Relaxed point defects in Sc7Ir8K15O30 (Cm)

Each is one defect in a periodic cell, named by the atoms that it adds and removes. Nearby atoms may have rearranged, and its site needn't be the most stable one. Unless it was free, the lattice is the bulk crystal's, which may come from another functional.

O in place of one Ir atom (Ir23K45O91Sc21, charge +1), loosely relaxed in r2SCAN:
180
Lattice="0 -9.6895 0 11.9687 -4.8447 0.0016 -4.3729 0 20.7879" pbc="T T T"
O 5.083 -11.287 0.522
O 5.083 -8.09 0.523
O 5.119 -4.847 0.769
O 1.183 -8.097 0.864
O 1.197 -4.849 0.855
O 1.189 -1.601 0.862
K 9.136 -12.977 1.103
K 9.065 -9.691 1.109
K 9.138 -6.411 1.103
Ir 6.069 -9.689 1.41
Ir 6.122 -6.505 1.433
Ir 6.122 -3.183 1.429
O 11.05 -11.305 1.917
O 11.053 -8.078 1.918
O 11.067 -4.849 1.94
O 7.086 -11.27 2.294
O 7.087 -8.11 2.294
O 7.13 -4.845 2.292
K 3.354 -8.071 2.555
K 3.288 -4.847 2.583
K 3.354 -1.622 2.554
Sc 0.248 -8.082 2.757
Sc 0.226 -4.848 2.752
Sc 0.25 -1.613 2.757
O 5.282 -9.691 3.34
O 5.284 -6.435 3.341
O 5.283 -3.258 3.34
O 1.394 -9.691 3.615
O 1.377 -6.464 3.61
O 1.378 -3.232 3.611
K 9.261 -11.316 3.914
K 9.263 -8.069 3.913
K 9.277 -4.848 3.936
Ir 6.26 -11.307 4.226
Ir 6.261 -8.075 4.226
Ir 6.28 -4.846 4.228
O -0.721 -8.078 4.697
O -0.73 -4.848 4.69
O -0.72 -1.616 4.696
O 7.288 -12.914 5.098
O 7.273 -9.692 5.092
O 7.289 -6.468 5.098
K 3.555 -9.692 5.335
K 3.556 -6.462 5.334
K 3.555 -3.232 5.334
Sc 0.445 -9.69 5.511
Sc 0.44 -6.463 5.509
Sc 0.439 -3.232 5.509
O 5.488 -4.846 6.149
O 5.481 -11.308 6.155
O 5.481 -8.074 6.154
O 1.595 -8.075 6.365
O 1.592 -4.847 6.36
O 1.594 -1.618 6.365
K 9.465 -12.922 6.721
K 9.462 -9.69 6.713
K 9.464 -6.461 6.721
Ir 6.461 -9.691 7.033
Ir 6.464 -6.462 7.034
Ir 6.464 -3.231 7.035
O -0.509 -9.691 7.447
O -0.511 -6.462 7.446
O -0.512 -3.231 7.446
O 7.482 -11.305 7.9
O 7.481 -8.077 7.9
O 7.48 -4.847 7.904
K 3.777 -11.306 8.119
K 3.778 -8.075 8.119
K 3.779 -4.845 8.113
Sc 0.663 -8.075 8.255
Sc 0.661 -4.846 8.253
Sc 0.662 -1.618 8.255
O 5.675 -9.691 8.975
O 5.673 -6.46 8.977
O 5.673 -3.231 8.977
O 1.797 -9.691 9.09
O 1.801 -6.46 9.086
O 1.8 -3.232 9.087
K 9.704 -11.306 9.486
K 9.703 -8.075 9.485
K 9.703 -4.845 9.488
Ir 6.682 -11.305 9.83
Ir 6.682 -8.076 9.83
Ir 6.68 -4.845 9.834
O -0.294 -8.077 10.165
O -0.296 -4.845 10.16
O -0.294 -1.613 10.165
O 7.811 -12.92 10.558
O 7.814 -9.69 10.557
O 7.81 -6.461 10.558
K 3.831 -9.689 10.873
Ir 0.781 -6.461 10.947
K 3.831 -6.455 10.879
Ir 0.781 -3.229 10.948
K 3.831 -3.234 10.879
Ir 0.781 -9.689 10.953
O 5.756 -11.304 11.748
O 5.756 -8.075 11.749
O 1.81 -11.304 11.815
O 1.811 -8.075 11.815
O 1.804 -4.845 11.806
O 5.752 -4.845 11.756
K -1.931 -8.07 12.207
K -1.928 -4.844 12.208
K -1.931 -1.618 12.205
Sc 6.941 -12.919 12.52
Sc 6.944 -9.69 12.519
Sc 6.94 -6.459 12.521
O 0.004 -9.688 12.886
O 0.007 -6.463 12.883
O 0.007 -3.224 12.884
O 8.126 -11.304 13.296
O 8.126 -8.075 13.297
O 8.122 -4.845 13.293
K 4.032 -11.311 13.688
Ir 1.01 -8.079 13.738
K 4.033 -8.067 13.688
Ir 1.007 -4.844 13.726
K 4.033 -4.844 13.74
Ir 1.01 -1.609 13.738
O 6.054 -12.912 14.444
O 6.056 -9.689 14.44
O 6.054 -6.466 14.445
O 2.055 -9.688 14.595
O 2.033 -6.457 14.557
O 2.032 -3.231 14.559
K -1.648 -9.689 14.935
K -1.65 -6.451 14.982
K -1.65 -3.234 14.983
Sc 7.25 -11.305 15.265
Sc 7.25 -8.074 15.266
Sc 7.247 -4.844 15.27
O 0.299 -8.092 15.732
O 0.274 -4.843 15.696
O 0.299 -1.594 15.733
O 8.394 -12.922 16.063
O 8.422 -9.69 16.07
O 8.393 -6.457 16.062
K 4.354 -9.688 16.424
Ir 1.332 -6.468 16.509
K 4.402 -6.465 16.502
Ir 1.332 -3.218 16.51
K 4.403 -3.224 16.501
Ir 1.314 -9.687 16.551
O 2.466 -4.843 16.793
O 6.338 -11.29 17.179
O 6.338 -8.089 17.181
O 6.337 -4.845 17.173
O 2.384 -11.287 17.404
O 2.384 -8.088 17.405
K -1.486 -8.11 17.709
K -1.487 -1.577 17.71
K -1.216 -4.844 17.941
Sc 7.434 -12.932 18.042
Sc 7.543 -9.69 18.015
Sc 7.434 -6.449 18.042
O 0.574 -6.702 18.335
O 0.573 -2.985 18.337
O 0.544 -9.688 18.464
O -3.366 -9.689 18.869
O -3.347 -6.472 18.855
O -3.343 -3.221 18.855
K 4.594 -11.323 19.149
K 4.593 -8.06 19.152
K 2.65 -4.841 19.215
Ir 1.54 -11.296 19.369
Ir 1.539 -8.079 19.37
O 6.53 -12.903 19.943
O 6.529 -9.691 19.934
O 6.531 -6.481 19.943
O 0.353 -4.874 20.134
O 2.487 -9.688 20.273
O 2.698 -12.455 20.472
K -1.23 -9.696 20.527
O 2.693 -6.917 20.472
K -1.288 -6.612 20.545
K -1.268 -3.101 20.543
Sc -4.348 -9.692 20.777
Sc -4.311 -6.458 20.783
Sc -4.303 -3.233 20.783

O in place of one Ir atom (Ir23K45O91Sc21, charge -1, atomic moments summing to 1.9 μB), loosely relaxed in r2SCAN:
180
Lattice="0 -9.6895 0 11.9687 -4.8447 0.0016 -4.3729 0 20.7879" pbc="T T T"
O 5.065 -11.3 0.555
O 5.073 -8.109 0.569
O 5.065 -4.872 0.568
O 1.179 -1.616 0.85
O 1.171 -8.067 0.865
O 1.191 -4.844 0.861
K 9.052 -12.905 1.133
K 9.052 -6.471 1.135
K 9.067 -9.689 1.157
Ir 6.069 -9.706 1.431
Ir 6.063 -6.478 1.429
Ir 6.055 -3.247 1.426
O 11.042 -11.298 1.937
O 11.042 -8.072 1.94
O 11.031 -4.841 1.935
O 7.092 -11.326 2.291
O 7.097 -8.089 2.294
O 7.084 -4.855 2.285
K 3.359 -8.065 2.579
K 3.357 -4.866 2.569
K 3.361 -1.626 2.575
Sc 0.24 -1.61 2.748
Sc 0.235 -8.07 2.753
Sc 0.243 -4.84 2.754
O 5.289 -9.697 3.362
O 5.29 -6.47 3.367
O 5.284 -3.239 3.365
O 1.39 -9.686 3.591
O 1.387 -6.457 3.599
O 1.39 -3.226 3.595
K 9.27 -11.302 3.941
K 9.273 -8.07 3.941
K 9.267 -4.842 3.933
Ir 6.278 -11.313 4.232
Ir 6.282 -8.083 4.233
Ir 6.279 -4.854 4.231
O -0.718 -8.071 4.691
O -0.715 -4.839 4.69
O -0.714 -1.608 4.688
O 7.306 -12.926 5.094
O 7.308 -9.698 5.096
O 7.31 -6.466 5.094
K 3.577 -9.69 5.35
K 3.578 -6.458 5.355
K 3.576 -3.232 5.352
Sc 0.459 -9.684 5.501
Sc 0.458 -6.453 5.506
Sc 0.458 -3.224 5.506
O 5.503 -11.306 6.163
O 5.505 -8.076 6.163
O 5.506 -4.847 6.162
O 1.617 -8.066 6.33
O 1.613 -4.839 6.342
O 1.613 -1.611 6.333
K 9.485 -12.915 6.728
K 9.483 -9.679 6.726
K 9.485 -6.452 6.727
Ir 6.49 -9.691 7.042
Ir 6.493 -6.46 7.039
Ir 6.491 -3.232 7.04
O -0.485 -9.681 7.428
O -0.488 -6.449 7.427
O -0.488 -3.223 7.429
O 7.52 -11.305 7.899
O 7.522 -8.075 7.899
O 7.526 -4.845 7.895
K 3.82 -11.298 8.137
K 3.823 -8.07 8.135
K 3.817 -4.84 8.135
Sc 0.698 -8.066 8.241
Sc 0.689 -4.836 8.257
Sc 0.695 -1.606 8.25
O 1.852 -9.679 9.017
O 5.7 -9.685 8.984
O 5.704 -6.457 8.981
O 1.835 -3.222 9.049
O 5.701 -3.227 8.981
O 1.834 -6.449 9.056
K 9.716 -11.277 9.464
K 9.72 -8.058 9.486
K 9.721 -4.841 9.482
Ir 6.711 -11.3 9.838
Ir 6.714 -8.072 9.838
Ir 6.715 -4.84 9.833
O -0.281 -8.047 10.108
O -0.293 -4.829 10.139
O -0.286 -1.603 10.125
O 7.853 -12.913 10.564
O 7.856 -9.686 10.568
O 7.856 -6.455 10.567
Ir 0.822 -9.666 10.88
K 3.867 -9.673 10.931
K 3.864 -6.46 10.89
Ir 0.807 -6.437 10.923
Ir 0.81 -3.219 10.92
K 3.866 -3.206 10.893
O 1.862 -11.28 11.699
O 1.849 -8.054 11.736
O 5.782 -4.836 11.746
O 5.793 -11.293 11.767
O 5.794 -8.069 11.764
O 1.853 -4.83 11.773
K -1.885 -8.003 12.107
K -1.883 -4.795 12.208
K -1.872 -1.604 12.232
Sc 6.971 -12.911 12.519
Sc 6.987 -9.682 12.527
Sc 6.975 -6.452 12.515
O 0.062 -9.666 12.809
O 0.035 -6.422 12.885
O 0.05 -3.23 12.884
O 8.161 -11.307 13.306
O 8.146 -8.057 13.313
O 8.12 -4.838 13.277
Ir 1.129 -11.292 13.625
Ir 1.084 -8.045 13.688
Ir 1.064 -4.827 13.729
K 4.074 -4.833 13.667
K 4.142 -11.262 13.801
K 4.138 -8.062 13.781
O 2.224 -9.64 14.068
O 6.09 -12.915 14.443
O 6.115 -9.678 14.436
O 6.08 -6.431 14.44
O 2.117 -6.43 14.599
O 2.157 -3.246 14.582
K -1.748 -9.279 14.699
K -1.697 -6.269 14.93
K -1.745 -3.095 15.034
Sc 7.212 -11.284 15.294
Sc 7.196 -8.074 15.293
Sc 7.241 -4.846 15.287
O 0.263 -7.828 15.514
O 0.38 -1.939 15.481
O 0.293 -4.825 15.653
O 8.38 -12.887 16.107
O -0.535 -10.72 16.114
O 8.366 -9.663 16.115
O 8.322 -6.434 16.124
K 4.322 -6.492 16.397
K 4.365 -3.172 16.404
K 1.78 -9.704 16.512
Ir 1.298 -6.437 16.567
Ir 1.372 -3.302 16.603
O 6.337 -11.311 17.203
O 6.311 -8.054 17.207
O 6.291 -4.828 17.196
O 2.328 -4.884 17.514
K -1.265 -8.29 17.593
O 2.517 -11.719 17.719
O 2.483 -7.681 17.674
K -1.419 -4.867 17.727
Sc 7.496 -12.893 18.029
Sc 7.418 -9.681 18.018
Sc 7.422 -6.448 18.013
K -1.508 -1.655 18.174
O 0.487 -6.477 18.52
O 0.521 -3.268 18.531
O 0.509 -9.727 18.813
O -3.404 -9.669 18.908
O -3.364 -6.452 18.885
O -3.413 -3.253 18.904
K 4.557 -11.231 19.115
K 4.523 -8.145 19.105
K 4.478 -4.832 19.141
Ir 1.527 -11.339 19.419
Ir 1.51 -8.078 19.42
Ir 1.487 -4.876 19.419
O 6.481 -12.904 19.962
O 6.497 -9.69 19.979
O 6.464 -6.454 19.963
O 2.547 -9.705 20.301
O 2.513 -6.461 20.288
O 2.51 -3.279 20.291
K -1.22 -6.505 20.507
K -1.214 -3.293 20.609
K -1.278 -9.657 20.678
Sc -4.359 -9.682 20.778
Sc -4.32 -6.452 20.783
Sc -4.336 -3.227 20.782

O in place of one Ir atom (Ir23K45O91Sc21, charge -3), loosely relaxed in r2SCAN:
180
Lattice="0 -9.6895 0 11.9687 -4.8447 0.0016 -4.3729 0 20.7879" pbc="T T T"
O 5.042 -11.304 0.591
O 5.042 -8.071 0.591
O 5.046 -4.843 0.593
O 1.154 -8.068 0.759
O 1.153 -4.845 0.772
O 1.154 -1.62 0.759
K 9.036 -9.689 1.148
K 9.038 -12.922 1.165
K 9.038 -6.454 1.165
Ir 6.043 -6.459 1.45
Ir 6.043 -3.227 1.45
Ir 6.037 -9.687 1.452
O 11.004 -11.298 1.849
O 11.004 -8.081 1.849
O 11.003 -4.844 1.852
O 7.074 -11.3 2.291
O 7.074 -8.075 2.291
O 7.082 -4.843 2.292
K 3.335 -8.08 2.616
K 3.335 -4.843 2.59
K 3.335 -1.607 2.615
Sc 0.226 -8.064 2.722
Sc 0.222 -4.845 2.746
Sc 0.224 -1.625 2.722
O 1.374 -9.689 3.442
O 5.259 -9.688 3.389
O 5.268 -6.458 3.376
O 5.268 -3.228 3.376
O 1.378 -6.441 3.497
O 1.377 -3.247 3.497
K 9.256 -11.291 3.904
K 9.256 -8.083 3.904
K 9.288 -4.843 3.967
Ir 6.264 -11.301 4.239
Ir 6.264 -8.075 4.239
Ir 6.269 -4.843 4.233
O -0.745 -8.025 4.545
O -0.746 -1.661 4.545
O -0.751 -4.844 4.604
O 7.293 -12.917 5.081
O 7.299 -9.688 5.081
O 7.293 -6.459 5.081
Sc 0.488 -9.688 5.45
K 3.561 -6.466 5.38
K 3.56 -3.22 5.378
K 3.536 -9.689 5.534
Sc 0.442 -6.479 5.506
Sc 0.441 -3.207 5.507
O 5.509 -11.3 6.171
O 5.509 -8.077 6.171
O 1.58 -8.016 6.167
O 5.498 -4.843 6.159
O 1.58 -1.671 6.167
O 1.622 -4.843 6.303
K 9.489 -12.865 6.655
K 9.501 -9.688 6.683
K 9.489 -6.511 6.654
O -0.655 -9.688 7.014
Ir 6.503 -9.688 7.045
Ir 6.493 -6.459 7.034
Ir 6.493 -3.228 7.034
O -0.494 -6.438 7.381
O -0.494 -3.25 7.381
O 7.534 -11.307 7.876
O 7.533 -8.069 7.876
O 7.489 -4.843 7.869
K 3.819 -4.844 8.143
K 3.857 -11.347 8.234
K 3.858 -8.032 8.236
Sc 0.713 -4.846 8.229
Sc 0.618 -8.224 8.323
Sc 0.618 -1.466 8.324
O 2.077 -9.689 8.371
O 5.75 -9.689 8.994
O 5.747 -6.457 8.976
O 5.748 -3.231 8.976
O 1.875 -6.372 9.165
O 1.873 -3.315 9.165
K 9.727 -11.293 9.414
O -0.208 -9.689 9.356
K 9.725 -8.091 9.413
K 9.5 -4.849 9.379
Ir 6.754 -11.3 9.827
Ir 6.754 -8.078 9.827
Ir 6.718 -4.844 9.836
O -0.291 -4.845 10.099
O -0.152 -2.175 10.25
O -0.146 -7.515 10.251
O 7.875 -12.923 10.583
O 7.897 -9.689 10.567
O 7.874 -6.455 10.585
K 3.988 -6.476 10.857
K 3.987 -3.208 10.856
K 1.627 -9.687 10.985
Ir 0.957 -6.211 11.086
Ir 0.955 -3.476 11.087
O 5.872 -11.315 11.752
O 5.872 -8.063 11.752
O 5.866 -4.843 11.785
K -1.697 -8.135 12.137
O 2.053 -7.548 12.083
O 2.152 -4.842 12.145
O 2.049 -2.136 12.081
K -1.698 -1.549 12.138
K -1.866 -4.844 12.191
Sc 7.052 -12.913 12.514
Sc 6.968 -9.689 12.462
Sc 7.051 -6.465 12.516
O 0.089 -6.372 13.015
O 0.087 -3.313 13.016
O 0.07 -9.687 13.106
O 8.191 -11.304 13.337
O 8.191 -8.074 13.337
O 8.194 -4.844 13.35
K 4.076 -11.261 13.565
K 4.076 -8.118 13.565
K 4.129 -4.844 13.716
Ir 1.087 -8.024 13.841
Ir 1.086 -1.66 13.842
Ir 1.127 -4.842 13.931
O 6.086 -12.907 14.443
O 6.081 -9.69 14.433
O 6.086 -6.471 14.444
O 2.095 -9.687 14.714
O 2.129 -6.449 14.787
O 2.129 -3.235 14.787
K -1.645 -9.687 15.014
K -1.625 -6.472 14.976
K -1.626 -3.213 14.978
Sc 7.238 -11.298 15.238
Sc 7.238 -8.082 15.238
Sc 7.241 -4.844 15.254
O 0.272 -8.097 15.794
O 0.247 -4.842 15.831
O 0.272 -1.587 15.794
O 8.366 -12.916 16.109
O 8.375 -9.689 16.102
O 8.366 -6.461 16.11
K 4.263 -9.689 16.37
K 4.265 -6.473 16.397
K 4.265 -3.215 16.399
Ir 1.274 -9.687 16.649
Ir 1.253 -6.466 16.669
Ir 1.253 -3.219 16.669
O 6.244 -11.299 17.169
O 6.244 -8.08 17.169
O 6.24 -4.844 17.167
O 2.301 -11.305 17.525
O 2.301 -8.069 17.525
O 2.279 -4.843 17.527
K -1.448 -8.072 17.787
K -1.457 -4.844 17.801
K -1.448 -1.612 17.786
Sc 7.408 -12.915 18.005
Sc 7.407 -9.689 18.001
Sc 7.408 -6.462 18.005
O 0.471 -9.687 18.583
O 0.455 -6.461 18.604
O 0.455 -3.224 18.604
O -3.421 -9.688 18.833
O -3.421 -6.46 18.834
O -3.42 -3.228 18.833
K 4.456 -11.301 19.172
K 4.456 -8.075 19.171
K 4.451 -4.844 19.17
Ir 1.46 -11.3 19.448
Ir 1.46 -8.074 19.448
Ir 1.454 -4.843 19.451
O 6.424 -12.919 19.908
O 6.427 -9.689 19.906
O 6.424 -6.459 19.908
O 2.493 -9.687 20.304
O 2.491 -6.458 20.301
O 2.491 -3.228 20.301
K -1.254 -9.687 20.589
K -1.258 -6.459 20.596
K -1.258 -3.227 20.597
Sc -4.366 -9.688 20.761
Sc -4.365 -6.456 20.761
Sc -4.365 -3.233 20.761

O in place of one Ir atom (Ir23K45O91Sc21, charge -5), loosely relaxed in r2SCAN:
180
Lattice="0 -9.6895 0 11.9687 -4.8447 0.0016 -4.3729 0 20.7879" pbc="T T T"
O 5.029 -11.305 0.603
O 5.03 -8.072 0.603
O 5.037 -4.844 0.596
O 1.145 -8.074 0.771
O 1.143 -4.844 0.756
O 1.143 -1.613 0.771
K 9.038 -12.925 1.173
K 9.034 -9.689 1.169
K 9.038 -6.452 1.174
Ir 6.043 -6.459 1.447
Ir 6.043 -3.228 1.446
Ir 6.034 -9.689 1.454
O 10.986 -11.307 1.854
O 10.985 -8.07 1.854
O 10.989 -4.843 1.869
O 7.079 -11.301 2.284
O 7.079 -8.077 2.284
O 7.089 -4.843 2.281
K 3.324 -8.087 2.641
K 3.328 -4.843 2.587
K 3.322 -1.599 2.642
Sc 0.217 -8.072 2.778
Sc 0.216 -4.844 2.754
Sc 0.216 -1.615 2.778
O 5.265 -9.688 3.393
O 5.279 -6.456 3.375
O 5.278 -3.232 3.375
O 1.36 -9.688 3.472
O 1.374 -6.439 3.457
O 1.373 -3.247 3.456
K 9.269 -11.315 3.931
K 9.27 -8.063 3.931
K 9.289 -4.844 3.985
Ir 6.276 -11.304 4.238
Ir 6.277 -8.073 4.238
Ir 6.287 -4.844 4.231
O -0.765 -8.058 4.591
O -0.762 -4.843 4.565
O -0.766 -1.628 4.591
O 7.318 -12.917 5.076
O 7.296 -9.689 5.085
O 7.319 -6.46 5.076
K 3.562 -6.45 5.359
K 3.561 -3.237 5.359
Sc 0.444 -6.456 5.547
Sc 0.444 -3.228 5.546
Sc 0.52 -9.688 5.58
K 3.537 -9.687 5.566
O 1.607 -7.991 6.068
O 1.608 -1.694 6.065
O 5.519 -11.323 6.156
O 5.519 -8.053 6.156
O 5.532 -4.844 6.158
O 1.648 -4.842 6.273
K 9.492 -9.688 6.618
K 9.545 -12.902 6.764
K 9.545 -6.474 6.766
Ir 6.523 -12.926 7.035
Ir 6.477 -9.688 7.046
Ir 6.523 -6.452 7.036
O -0.557 -9.688 7.284
O -0.524 -6.375 7.317
O -0.523 -3.311 7.317
O 7.491 -11.296 7.879
O 7.492 -8.082 7.879
O 7.579 -4.844 7.878
O 2.232 -9.688 8.12
K 3.781 -4.844 8.127
K 3.883 -11.426 8.159
K 3.882 -7.951 8.159
Sc 0.656 -4.843 8.304
Sc 0.701 -8.229 8.502
Sc 0.701 -1.459 8.503
O 5.69 -9.688 8.995
O 5.77 -6.418 8.974
O 5.77 -3.27 8.974
O 1.863 -6.434 9.1
O 1.863 -3.253 9.1
K 9.612 -11.132 9.322
K 9.613 -8.247 9.322
K 9.943 -4.843 9.562
Ir 6.71 -11.307 9.836
O 0.48 -9.689 9.777
Ir 6.71 -8.07 9.836
Ir 6.802 -4.844 9.826
O -0.507 -7.496 10.029
O -0.508 -2.191 10.028
O -0.282 -4.844 10.125
O 7.906 -12.895 10.572
O 7.798 -9.689 10.604
O 7.906 -6.482 10.572
K 2.712 -9.687 10.793
K 3.9 -6.452 10.851
K 3.901 -3.231 10.85
Ir 0.878 -6.376 11.023
Ir 0.877 -3.311 11.023
O 5.87 -4.843 11.749
O 5.822 -11.323 11.762
O 5.822 -8.054 11.762
O 2.008 -4.843 12.011
K -1.636 -8.134 12.115
O 2.068 -7.684 12.107
K -1.837 -4.845 12.135
O 2.067 -2.002 12.106
K -1.636 -1.551 12.113
Sc 7.043 -12.914 12.483
Sc 6.928 -9.689 12.494
Sc 7.043 -6.462 12.483
O 0.076 -6.417 12.974
O 0.076 -3.269 12.974
O 0.084 -9.688 13.093
O 8.147 -11.293 13.346
O 8.147 -8.084 13.347
O 8.167 -4.843 13.349
K 4.044 -11.276 13.621
K 4.044 -8.099 13.621
K 4.049 -4.844 13.622
Ir 1.068 -8.048 13.847
Ir 1.069 -1.639 13.848
Ir 1.079 -4.843 13.864
O 6.067 -12.917 14.447
O 6.068 -6.459 14.447
O 6.053 -9.689 14.465
O 2.083 -9.688 14.755
O 2.106 -6.429 14.78
O 2.107 -3.258 14.78
K -1.622 -6.475 14.933
K -1.623 -3.212 14.932
K -1.637 -9.689 14.971
Sc 7.222 -11.304 15.24
Sc 7.222 -8.073 15.239
Sc 7.22 -4.843 15.233
O 0.236 -8.091 15.825
O 0.235 -4.844 15.814
O 0.236 -1.596 15.826
O 8.348 -12.914 16.117
O 8.356 -9.689 16.115
O 8.348 -6.463 16.117
K 4.234 -9.689 16.391
K 4.24 -6.459 16.383
K 4.24 -3.228 16.385
Ir 1.245 -9.688 16.661
Ir 1.235 -6.461 16.659
Ir 1.235 -3.227 16.658
O 6.224 -11.302 17.186
O 6.224 -8.075 17.185
O 6.225 -4.843 17.181
O 2.283 -11.31 17.536
O 2.284 -8.066 17.535
O 2.275 -4.844 17.528
K -1.466 -8.073 17.785
K -1.464 -4.845 17.775
K -1.466 -1.613 17.783
Sc 7.393 -12.919 18.008
Sc 7.394 -9.688 18.009
Sc 7.393 -6.458 18.009
O 0.443 -9.688 18.608
O 0.438 -6.461 18.611
O 0.438 -3.226 18.611
O -3.435 -9.688 18.846
O -3.435 -6.46 18.842
O -3.434 -3.227 18.842
K 4.442 -11.304 19.176
K 4.442 -8.073 19.177
K 4.441 -4.844 19.171
Ir 1.445 -4.844 19.448
Ir 1.445 -11.302 19.453
Ir 1.445 -8.075 19.452
O 6.408 -12.92 19.92
O 6.408 -9.688 19.918
O 6.408 -6.457 19.92
O 2.485 -9.688 20.306
O 2.487 -6.459 20.298
O 2.487 -3.229 20.298
K -1.27 -9.688 20.601
K -1.272 -6.461 20.598
K -1.274 -3.226 20.598
Sc 7.59 -11.306 20.78
Sc 7.59 -8.071 20.78
Sc 7.592 -4.843 20.787

O in place of one Ir atom (Ir23K45O91Sc21, charge -2, atomic moments summing to 1 μB), loosely relaxed in r2SCAN:
180
Lattice="0 -9.6895 0 11.9687 -4.8447 0.0016 -4.3729 0 20.7879" pbc="T T T"
O 5.057 -11.301 0.579
O 5.071 -8.102 0.578
O 5.07 -4.872 0.572
O 1.173 -8.065 0.869
O 1.194 -4.844 0.864
O 1.18 -1.618 0.855
K 9.052 -12.904 1.127
K 9.059 -9.689 1.146
K 9.053 -6.47 1.129
Ir 6.066 -9.702 1.434
Ir 6.067 -6.478 1.431
Ir 6.058 -3.245 1.429
O 11.042 -11.297 1.939
O 11.041 -8.073 1.942
O 11.033 -4.841 1.937
O 7.094 -11.324 2.301
O 7.102 -8.086 2.304
O 7.092 -4.856 2.295
K 3.362 -8.065 2.574
K 3.362 -4.866 2.559
K 3.361 -1.625 2.576
Sc 0.24 -1.611 2.746
Sc 0.235 -8.069 2.75
Sc 0.243 -4.84 2.751
O 5.287 -9.696 3.375
O 5.289 -6.469 3.375
O 5.282 -3.238 3.375
O 1.388 -9.686 3.593
O 1.388 -6.456 3.6
O 1.39 -3.227 3.596
K 9.269 -11.302 3.936
K 9.273 -8.071 3.937
K 9.267 -4.842 3.929
Ir 6.278 -11.312 4.238
Ir 6.282 -8.082 4.238
Ir 6.28 -4.852 4.236
O -0.722 -8.071 4.692
O -0.718 -4.84 4.691
O -0.718 -1.609 4.689
O 7.311 -12.925 5.1
O 7.311 -9.698 5.103
O 7.314 -6.465 5.1
K 3.574 -9.69 5.354
K 3.576 -6.458 5.356
K 3.573 -3.232 5.354
Sc 0.457 -9.684 5.503
Sc 0.457 -6.453 5.508
Sc 0.457 -3.224 5.509
O 5.501 -11.306 6.171
O 5.503 -8.076 6.17
O 5.503 -4.846 6.169
O 1.615 -8.067 6.325
O 1.611 -4.839 6.339
O 1.61 -1.612 6.33
K 9.487 -12.915 6.732
K 9.485 -9.679 6.729
K 9.487 -6.452 6.731
Ir 6.489 -9.691 7.047
Ir 6.493 -6.46 7.043
Ir 6.492 -3.232 7.044
O -0.487 -9.682 7.427
O -0.489 -6.45 7.426
O -0.491 -3.223 7.428
O 7.52 -11.305 7.903
O 7.522 -8.075 7.903
O 7.527 -4.845 7.899
K 3.82 -11.299 8.144
K 3.825 -8.07 8.144
K 3.818 -4.839 8.14
Sc 0.702 -8.067 8.248
Sc 0.69 -4.837 8.266
Sc 0.695 -1.606 8.259
O 1.862 -9.68 9
O 5.697 -9.685 8.99
O 5.702 -6.456 8.985
O 1.844 -6.45 9.039
O 1.843 -3.222 9.036
O 5.7 -3.227 8.985
K 9.713 -11.278 9.469
K 9.715 -8.056 9.491
K 9.719 -4.84 9.489
Ir 6.709 -11.3 9.844
Ir 6.711 -8.072 9.844
Ir 6.713 -4.841 9.839
O -0.292 -8.047 10.098
O -0.31 -4.827 10.131
O -0.301 -1.606 10.118
O 7.85 -12.913 10.567
O 7.85 -9.685 10.572
O 7.852 -6.456 10.572
Ir 0.822 -9.667 10.868
K 3.858 -6.459 10.902
Ir 0.803 -6.436 10.912
Ir 0.804 -3.219 10.91
K 3.861 -3.205 10.906
K 3.86 -9.674 10.957
O 1.861 -11.283 11.678
O 1.858 -8.053 11.697
O 5.781 -4.836 11.748
O 5.792 -11.296 11.77
O 5.792 -8.067 11.767
O 1.85 -4.829 11.754
K -1.876 -8.002 12.113
K -1.894 -4.791 12.208
K -1.868 -1.599 12.244
Sc 6.972 -12.912 12.529
Sc 6.98 -9.682 12.537
Sc 6.972 -6.452 12.525
O 0.067 -9.666 12.788
O 0.015 -6.408 12.857
O 0.036 -3.234 12.86
O 8.155 -11.307 13.305
O 8.139 -8.057 13.314
O 8.121 -4.839 13.279
Ir 1.126 -11.293 13.614
Ir 1.081 -8.039 13.664
Ir 1.053 -4.827 13.719
K 4.064 -4.836 13.677
K 4.137 -11.27 13.826
K 4.12 -8.062 13.798
O 2.253 -9.657 14.054
O 6.097 -12.919 14.444
O 6.117 -9.679 14.44
O 6.08 -6.43 14.443
O 2.106 -6.424 14.587
O 2.151 -3.25 14.569
K -1.727 -9.264 14.693
K -1.686 -6.268 14.918
K -1.744 -3.107 15.027
Sc 7.216 -11.286 15.3
Sc 7.193 -8.075 15.3
Sc 7.247 -4.848 15.293
O 0.233 -7.822 15.524
O 0.374 -1.951 15.466
O 0.284 -4.824 15.641
O 8.378 -12.89 16.107
O -0.557 -10.743 16.093
O 8.364 -9.664 16.117
O 8.32 -6.441 16.124
K 4.311 -6.491 16.401
K 4.36 -3.179 16.404
K 1.752 -9.701 16.504
Ir 1.303 -6.435 16.563
Ir 1.372 -3.301 16.597
O 6.344 -11.313 17.207
O 6.313 -8.055 17.212
O 6.299 -4.83 17.199
O 2.345 -4.875 17.515
K -1.244 -8.287 17.581
O 2.538 -11.72 17.698
O 2.477 -7.687 17.668
K -1.399 -4.866 17.714
Sc 7.502 -12.895 18.03
Sc 7.423 -9.683 18.02
Sc 7.429 -6.45 18.014
K -1.485 -1.647 18.178
O 0.497 -6.469 18.518
O 0.531 -3.273 18.529
O 0.479 -9.711 18.802
O -3.404 -9.672 18.911
O -3.363 -6.45 18.889
O -3.408 -3.253 18.906
K 4.539 -11.228 19.11
K 4.512 -8.148 19.101
K 4.479 -4.827 19.137
Ir 1.526 -11.346 19.427
Ir 1.514 -8.072 19.417
Ir 1.501 -4.872 19.418
O 6.488 -12.904 19.966
O 6.5 -9.689 19.982
O 6.47 -6.455 19.966
O 2.536 -9.702 20.311
O 2.53 -6.454 20.302
O 2.53 -3.288 20.307
K -1.207 -6.508 20.49
K -1.195 -3.29 20.596
K -1.261 -9.659 20.674
Sc -4.352 -9.682 20.775
Sc -4.318 -6.452 20.78
Sc -4.332 -3.227 20.778
